Relaxed structures from a DFT study of K on Zn's site in ZnO (P63mc)

They can include metastable forms and reference structures, such as a clean host or a free molecule. Learned potentials proposed many of the starting structures, and made any amorphous part.

The perfect supercell (36 O and 36 Zn atoms), relaxed in HSE06:
72
Lattice="1.6177 -8.4059 -5.2115 -1.6177 8.4059 -5.2115 9.7063 0 -5.2115" pbc="T T T"
O 8.088 -0.934 -13.657
Zn 9.706 -1.868 -13.031
Zn 8.088 0.934 -13.031
O 8.089 -4.67 -11.051
O 6.471 -1.868 -11.051
O 9.707 -1.868 -11.051
O 4.854 0.934 -11.051
O 8.089 0.934 -11.051
O 6.471 3.736 -11.051
O 8.089 6.538 -11.051
Zn 6.471 -3.736 -10.425
Zn 9.707 -3.736 -10.425
Zn 1.618 -0.934 -10.425
Zn 4.853 -0.934 -10.425
Zn 8.089 -0.934 -10.425
Zn 3.236 1.868 -10.425
Zn 6.471 1.868 -10.425
Zn 4.853 4.67 -10.425
Zn 8.089 4.67 -10.425
O 8.088 -6.538 -8.446
O 3.235 -3.736 -8.446
O 6.47 -3.736 -8.446
O 9.706 -3.736 -8.446
O 1.617 -0.934 -8.446
O 4.853 -0.934 -8.446
O 8.088 -0.934 -8.446
O -0.001 1.868 -8.446
O 3.235 1.868 -8.446
O 6.47 1.868 -8.446
O 1.617 4.67 -8.446
O 4.853 4.67 -8.446
O 8.088 4.67 -8.446
Zn 6.471 -7.472 -7.819
Zn 1.617 -4.67 -7.819
Zn 4.853 -4.67 -7.819
Zn 8.088 -4.67 -7.819
Zn 3.235 -1.868 -7.819
Zn 6.471 -1.868 -7.819
Zn 9.706 -1.868 -7.819
Zn 1.617 0.934 -7.819
Zn 4.853 0.934 -7.819
Zn 8.088 0.934 -7.819
Zn 0 3.736 -7.819
Zn 3.235 3.736 -7.819
Zn 6.471 3.736 -7.819
Zn 1.617 6.538 -7.819
Zn 4.853 6.538 -7.819
O 3.236 -7.472 -5.84
O 1.618 -4.67 -5.84
O 4.854 -4.67 -5.84
O 3.236 -1.868 -5.84
O 6.471 -1.868 -5.84
O 1.618 0.934 -5.84
O 4.854 0.934 -5.84
O 8.089 0.934 -5.84
O 0.001 3.736 -5.84
O 3.236 3.736 -5.84
O 1.618 6.538 -5.84
Zn 1.618 -6.538 -5.214
Zn 3.236 -3.736 -5.214
Zn 1.618 -0.934 -5.214
Zn 4.853 -0.934 -5.214
Zn 8.089 -0.934 -5.214
Zn 0 1.868 -5.214
Zn 3.236 1.868 -5.214
Zn 6.471 1.868 -5.214
Zn 1.618 4.67 -5.214
O 1.617 -0.934 -3.234
O 4.853 -0.934 -3.234
O -0.001 1.868 -3.234
O 3.235 1.868 -3.234
Zn 1.617 0.934 -2.608
